Relaxed surfaces of Ni2B (I4/mcm)

Miller indices refer to the conventional cell with roughly a = 5.0 Å, c = 4.2 Å. A slab's termination, or an adsorbate's site, needn't be the most stable one. Unless it was free, the lattice is the bulk crystal's, which may come from another functional.

A (211) slab (10 B and 20 Ni atoms), relaxed in RPBE:
30
Lattice="4.144 0 0 -0.7965 6.5543 0 0 0 22.9214" pbc="T T F"
B 1.711 4.215 7.221
Ni 0.448 0.877 7.305
Ni -0.358 4.575 7.386
Ni 2.625 2.391 7.472
B 0.614 2.843 7.721
Ni 1.72 6.174 7.8
B 3.548 1.086 9.001
Ni 1.604 4.203 9.242
Ni 1.535 1.439 9.451
Ni -0.398 5.819 9.472
Ni 3.67 3.085 9.759
B 1.692 6.185 9.942
B 0.518 4.569 11.021
Ni 3.522 1.089 11.139
Ni 1.515 2.74 11.463
Ni 2.629 4.918 11.458
Ni 1.419 0.015 11.782
B 3.626 3.09 11.901
B 2.452 1.474 12.979
Ni 0.474 4.573 13.163
Ni 0.398 1.84 13.449
Ni 2.609 6.219 13.471
Ni 2.54 3.456 13.68
B 1.393 0.018 13.92
Ni 2.424 1.484 15.121
B 3.53 4.816 15.2
Ni 1.519 5.267 15.45
Ni 0.358 3.084 15.535
Ni 0.349 0.227 15.616
B 2.433 3.443 15.701

A (211) slab with H added as an adsorbate (20 B, 1 H and 40 Ni atoms), relaxed in RPBE with the first 32 atoms held:
61
Lattice="3.3474 6.5543 0 -4.9405 6.5543 0 0 0 22.9214" pbc="T T F"
B -2.433 4.215 5.971
B 1.711 4.215 5.971
Ni 0.448 0.877 6.055
Ni -0.358 4.575 6.136
Ni -0.349 7.432 6.055
Ni -1.155 11.129 6.136
Ni -1.519 2.391 6.222
Ni -2.315 8.946 6.222
B 0.614 2.843 6.471
B -0.182 9.397 6.471
Ni -2.424 6.174 6.55
Ni 1.72 6.174 6.55
B -0.596 1.086 7.751
B -1.393 7.641 7.751
Ni -2.54 4.203 7.992
Ni 1.604 4.203 7.992
Ni -0.398 5.819 8.222
Ni -3.405 7.993 8.201
Ni 0.739 7.993 8.201
Ni -1.195 12.373 8.222
Ni -0.474 3.085 8.509
Ni -1.271 9.64 8.509
B -2.452 6.185 8.692
B 1.692 6.185 8.692
B 0.518 4.569 9.771
B -0.278 11.123 9.771
Ni -0.622 1.089 9.889
Ni -1.419 7.643 9.889
Ni -1.515 4.918 10.208
Ni -3.425 9.294 10.213
Ni 0.719 9.294 10.213
Ni -2.312 11.473 10.208
Ni -3.517 6.57 10.537
Ni 0.623 6.564 10.517
B -0.517 3.091 10.649
B -1.316 9.645 10.65
B -2.488 8.032 11.732
B 1.649 8.015 11.735
Ni 0.469 4.582 11.932
Ni -0.317 11.125 11.91
Ni 0.394 1.832 12.199
Ni -1.52 6.22 12.227
Ni 2.609 6.212 12.219
Ni -0.403 8.403 12.194
Ni -1.607 3.429 12.434
Ni -2.408 10.025 12.428
B 0.59 6.589 12.631
B -3.54 6.576 12.674
B -0.614 4.823 13.921
Ni 1.621 8.042 13.924
Ni -2.501 8.053 13.865
B -1.407 11.392 13.91
Ni -2.612 5.282 14.197
Ni 0.371 3.106 14.266
Ni 1.532 5.311 14.253
Ni -0.441 9.666 14.276
Ni -4.574 6.796 14.366
Ni -0.431 6.785 14.38
B -2.506 10.022 14.445
B -1.707 3.462 14.452
H 1.112 6.828 15.101

A (211) slab with H added as an adsorbate (20 B, 1 H and 40 Ni atoms), relaxed in RPBE with the first 32 atoms held:
61
Lattice="3.3474 6.5543 0 -4.9405 6.5543 0 0 0 22.9214" pbc="T T F"
B -2.433 4.215 5.971
B 1.711 4.215 5.971
Ni 0.448 0.877 6.055
Ni -0.358 4.575 6.136
Ni -0.349 7.432 6.055
Ni -1.155 11.129 6.136
Ni -1.519 2.391 6.222
Ni -2.315 8.946 6.222
B 0.614 2.843 6.471
B -0.182 9.397 6.471
Ni -2.424 6.174 6.55
Ni 1.72 6.174 6.55
B -0.596 1.086 7.751
B -1.393 7.641 7.751
Ni -2.54 4.203 7.992
Ni 1.604 4.203 7.992
Ni -0.398 5.819 8.222
Ni -3.405 7.993 8.201
Ni 0.739 7.993 8.201
Ni -1.195 12.373 8.222
Ni -0.474 3.085 8.509
Ni -1.271 9.64 8.509
B -2.452 6.185 8.692
B 1.692 6.185 8.692
B 0.518 4.569 9.771
B -0.278 11.123 9.771
Ni -0.622 1.089 9.889
Ni -1.419 7.643 9.889
Ni -1.515 4.918 10.208
Ni -3.425 9.294 10.213
Ni 0.719 9.294 10.213
Ni -2.312 11.473 10.208
Ni -3.52 6.572 10.53
Ni 0.624 6.569 10.538
B -0.522 3.089 10.658
B -1.315 9.64 10.655
B -2.486 8.038 11.725
B 1.662 8.033 11.725
Ni 0.466 4.569 11.919
Ni -0.321 11.131 11.91
Ni 0.396 1.85 12.199
Ni -1.535 6.22 12.217
Ni 2.618 6.22 12.218
Ni -0.392 8.39 12.202
Ni -1.613 3.461 12.442
Ni -2.404 10.021 12.422
B -3.54 6.586 12.659
B 0.608 6.581 12.682
B -0.614 4.815 13.895
Ni -2.508 8.043 13.857
Ni 1.621 8.017 13.868
B -1.414 11.376 13.927
Ni -2.621 5.269 14.207
Ni 1.52 5.272 14.196
Ni 0.399 3.08 14.334
Ni -0.454 9.654 14.264
Ni -4.576 6.773 14.353
Ni -0.462 6.764 14.37
B -2.507 10.002 14.448
B -1.697 3.448 14.482
H -1.082 2.503 15.23

A (211) slab with H added as an adsorbate (20 B, 1 H and 40 Ni atoms), relaxed in RPBE with the first 32 atoms held:
61
Lattice="3.3474 6.5543 0 -4.9405 6.5543 0 0 0 22.9214" pbc="T T F"
B -2.433 4.215 5.971
B 1.711 4.215 5.971
Ni 0.448 0.877 6.055
Ni -0.358 4.575 6.136
Ni -0.349 7.432 6.055
Ni -1.155 11.129 6.136
Ni -1.519 2.391 6.222
Ni -2.315 8.946 6.222
B 0.614 2.843 6.471
B -0.182 9.397 6.471
Ni -2.424 6.174 6.55
Ni 1.72 6.174 6.55
B -0.596 1.086 7.751
B -1.393 7.641 7.751
Ni -2.54 4.203 7.992
Ni 1.604 4.203 7.992
Ni -0.398 5.819 8.222
Ni -3.405 7.993 8.201
Ni 0.739 7.993 8.201
Ni -1.195 12.373 8.222
Ni -0.474 3.085 8.509
Ni -1.271 9.64 8.509
B -2.452 6.185 8.692
B 1.692 6.185 8.692
B 0.518 4.569 9.771
B -0.278 11.123 9.771
Ni -0.622 1.089 9.889
Ni -1.419 7.643 9.889
Ni -1.515 4.918 10.208
Ni -3.425 9.294 10.213
Ni 0.719 9.294 10.213
Ni -2.312 11.473 10.208
Ni -3.523 6.573 10.53
Ni 0.625 6.57 10.539
B -0.518 3.088 10.651
B -1.315 9.637 10.656
B -2.486 8.035 11.728
B 1.661 8.027 11.737
Ni 0.464 4.568 11.912
Ni -0.328 11.13 11.9
Ni 0.397 1.854 12.196
Ni -1.534 6.225 12.213
Ni 2.612 6.216 12.235
Ni -0.382 8.392 12.214
Ni -1.614 3.457 12.423
Ni -2.404 10.018 12.424
B -3.547 6.587 12.665
B 0.607 6.584 12.679
B -0.631 4.796 13.948
Ni -2.508 8.042 13.862
Ni 1.625 8.049 13.919
B -1.436 11.364 13.922
Ni 1.478 5.221 14.187
Ni -2.651 5.28 14.179
Ni -0.459 9.647 14.28
Ni 0.322 3.024 14.39
B -1.762 3.475 14.435
Ni -4.588 6.769 14.393
Ni -0.46 6.762 14.365
B -2.528 9.985 14.449
H -0.417 1.586 15.045
